Relaxed structures: R32 Ni3Se2(10-11) on Fm-3m Cu(111)

3 cells of Ni3Se2(10-11) on 10 of Cu(111), with [1-10-1] along [1-21]; the film is strained by +4.4% and +0.3% in the plane and −2.0% along its normal. The learned potential PET-MAD placed the film on the substrate, for up to three pairs of terminations. DFT then relaxed up to 6 Å on each side of the interface, with the rest of the substrate held and the rest of the film rigid, and the same atoms of each slab alone.

The interface (60 Cu, 27 Ni and 18 Se atoms), relaxed in r2SCAN+rVV10:
105
Lattice="0 4.3716 0 -12.6197 0 0 0 0 35.84" pbc="T T F"
Cu -11.357 0.724 6.624
Cu -8.833 0.724 6.624
Cu -6.309 0.724 6.624
Cu -3.785 0.724 6.624
Cu -1.261 0.724 6.624
Cu -10.095 2.909 6.624
Cu -7.571 2.909 6.624
Cu -5.047 2.909 6.624
Cu -2.523 2.909 6.624
Cu 0.001 2.909 6.624
Cu -10.096 1.452 8.652
Cu -7.572 1.452 8.652
Cu -5.048 1.452 8.652
Cu -2.524 1.452 8.652
Cu 0 1.452 8.652
Cu -11.358 3.638 8.652
Cu -8.834 3.638 8.652
Cu -6.31 3.638 8.652
Cu -3.786 3.638 8.652
Cu -1.262 3.638 8.652
Cu -12.615 0.002 10.684
Cu -10.091 0.002 10.684
Cu -7.567 0.002 10.684
Cu -5.043 0.002 10.684
Cu -2.519 0.002 10.684
Cu -11.353 2.188 10.684
Cu -8.829 2.188 10.684
Cu -6.305 2.188 10.684
Cu -3.781 2.188 10.684
Cu -1.257 2.188 10.684
Cu -11.351 0.73 12.728
Cu -8.83 0.731 12.732
Cu -6.307 0.73 12.725
Cu -3.781 0.732 12.742
Cu -1.262 0.732 12.723
Cu -12.614 2.923 12.727
Cu -10.092 2.915 12.733
Cu -7.568 2.92 12.726
Cu -5.043 2.916 12.735
Cu -2.521 2.915 12.728
Cu -0.002 1.473 14.75
Cu -10.096 1.445 14.787
Cu -7.559 1.47 14.769
Cu -5.061 1.455 14.785
Cu -2.507 1.454 14.79
Cu -11.34 3.649 14.777
Cu -6.303 3.635 14.771
Cu -3.778 3.645 14.775
Cu -1.268 3.645 14.763
Cu -8.843 3.651 14.768
Cu -12.605 0.02 16.723
Cu -7.546 0.009 16.747
Cu -11.347 2.206 16.8
Cu -8.838 2.219 16.774
Cu -3.763 2.183 16.773
Cu -1.256 2.243 16.849
Cu -5.049 4.333 16.786
Cu -2.533 4.359 16.849
Cu -6.335 2.214 16.914
Cu -10.123 4.346 16.895
Se -9.079 1.095 18.907
Se -0.696 1.09 18.91
Se -4.889 1.221 18.89
Ni -12.276 3.28 18.861
Ni -8.026 3.314 18.871
Ni -3.857 3.436 18.879
Ni -11.209 1.145 19.853
Ni -6.99 1.181 19.871
Ni -2.802 1.214 19.875
Se -11.173 3.349 20.93
Se -2.76 3.401 20.946
Ni -9.096 2.261 20.951
Ni -4.892 2.305 20.966
Ni -0.689 2.274 20.953
Se -6.968 3.386 20.951
Se -9.13 1.105 22.971
Se -4.921 1.115 22.971
Se -0.713 1.108 22.97
Ni -12.274 3.324 23.004
Ni -8.076 3.325 23.009
Ni -3.863 3.334 23.011
Ni -11.243 1.152 24.03
Ni -7.036 1.152 24.03
Ni -2.83 1.152 24.03
Ni -9.125 2.23 25.048
Ni -4.919 2.23 25.048
Ni -0.712 2.23 25.048
Se -11.19 3.35 25.048
Se -6.983 3.35 25.048
Se -2.777 3.35 25.048
Se -9.224 1.063 27.059
Se -5.018 1.063 27.059
Se -0.811 1.063 27.059
Ni -12.279 3.323 27.073
Ni -8.072 3.323 27.073
Ni -3.866 3.323 27.073
Ni -11.365 1.122 28.151
Ni -7.159 1.122 28.151
Ni -2.952 1.122 28.151
Ni -9.325 2.351 28.951
Ni -5.118 2.351 28.951
Ni -0.911 2.351 28.951
Se -11.404 3.28 29.255
Se -7.197 3.28 29.255
Se -2.991 3.28 29.255

The strained slab of R32 Ni3Se2(10-11) alone (27 Ni and 18 Se atoms), relaxed in r2SCAN+rVV10:
45
Lattice="0 4.3716 0 -12.6197 0 0 0 0 24" pbc="T T F"
Se -9.064 1.316 6.772
Se -4.857 1.316 6.772
Se -0.65 1.316 6.772
Ni -12.364 3.522 7.053
Ni -8.158 3.522 7.053
Ni -3.951 3.522 7.052
Ni -11.192 1.269 7.878
Ni -6.986 1.269 7.878
Ni -2.779 1.269 7.877
Ni -9.087 2.27 8.944
Ni -4.881 2.27 8.944
Ni -0.674 2.27 8.944
Se -11.132 3.432 8.956
Se -6.925 3.432 8.956
Se -2.719 3.432 8.955
Se -9.121 1.124 10.961
Se -4.915 1.124 10.961
Se -0.708 1.124 10.961
Ni -12.273 3.338 10.989
Ni -8.066 3.338 10.989
Ni -3.859 3.338 10.989
Ni -11.235 1.167 12.016
Ni -7.029 1.167 12.016
Ni -2.822 1.167 12.016
Ni -9.118 2.245 13.034
Ni -4.911 2.245 13.034
Ni -0.705 2.245 13.034
Se -11.182 3.365 13.034
Se -6.976 3.365 13.034
Se -2.769 3.365 13.034
Se -9.217 1.078 15.046
Se -5.01 1.078 15.046
Se -0.804 1.078 15.046
Ni -12.271 3.337 15.059
Ni -8.065 3.337 15.059
Ni -3.858 3.337 15.059
Ni -11.358 1.137 16.138
Ni -7.151 1.137 16.138
Ni -2.945 1.137 16.138
Ni -9.317 2.366 16.937
Ni -5.11 2.366 16.937
Ni -0.904 2.366 16.937
Se -11.396 3.295 17.241
Se -7.19 3.295 17.241
Se -2.983 3.295 17.241
